Relaxed crystal structures

RePt (P63/mmc), relaxed in r2SCAN:
{"group": "P6_3/mmc", "cell": {"a": 2.753, "c": 9.042}, "sites": [["Re", "2c", "1/3", "2/3", 0.25], ["Pt", "2a", 0, 0, 0]]}

RePt (P-3m1), relaxed in r2SCAN:
{"group": "P-3m1", "cell": {"a": 2.778, "c": 8.954}, "sites": [["Re", "2d", "1/3", "2/3", 0.1162], ["Pt", "2d", "1/3", "2/3", 0.6351]]}

ZrPt (P63/mmc), relaxed in r2SCAN:
{"group": "P6_3/mmc", "cell": {"a": 3.642, "c": 7.142}, "sites": [["Zr", "2a", 0, 0, 0], ["Pt", "2c", "1/3", "2/3", 0.25]]}

LaPt (P63/mmc), relaxed in PBEsol:
{"group": "P6_3/mmc", "cell": {"a": 4.588, "c": 5.631}, "sites": [["La", "2c", "1/3", "2/3", 0.25], ["Pt", "2a", 0, 0, 0]]}

YPt (P63/mmc), relaxed in r2SCAN:
{"group": "P6_3/mmc", "cell": {"a": 4.372, "c": 5.675}, "sites": [["Y", "2c", "1/3", "2/3", 0.25], ["Pt", "2a", 0, 0, 0]]}

TmPt (P63/mmc), relaxed in r2SCAN:
{"group": "P6_3/mmc", "cell": {"a": 4.279, "c": 5.634}, "sites": [["Tm", "2c", "1/3", "2/3", 0.25], ["Pt", "2a", 0, 0, 0]]}

ScPt (P63/mmc), relaxed in r2SCAN:
{"group": "P6_3/mmc", "cell": {"a": 4.086, "c": 5.532}, "sites": [["Sc", "2c", "1/3", "2/3", 0.25], ["Pt", "2a", 0, 0, 0]]}

HfPt (P63/mmc), relaxed in r2SCAN:
{"group": "P6_3/mmc", "cell": {"a": 4.12, "c": 5.497}, "sites": [["Hf", "2c", "1/3", "2/3", 0.25], ["Pt", "2a", 0, 0, 0]]}

ErPt (P63/mmc), relaxed in r2SCAN:
{"group": "P6_3/mmc", "cell": {"a": 4.303, "c": 5.642}, "sites": [["Er", "2c", "1/3", "2/3", 0.25], ["Pt", "2a", 0, 0, 0]]}

ErPt (P63/mmc), relaxed in PBEsol:
{"group": "P6_3/mmc", "cell": {"a": 4.292, "c": 5.557}, "sites": [["Er", "2c", "1/3", "2/3", 0.25], ["Pt", "2a", 0, 0, 0]]}
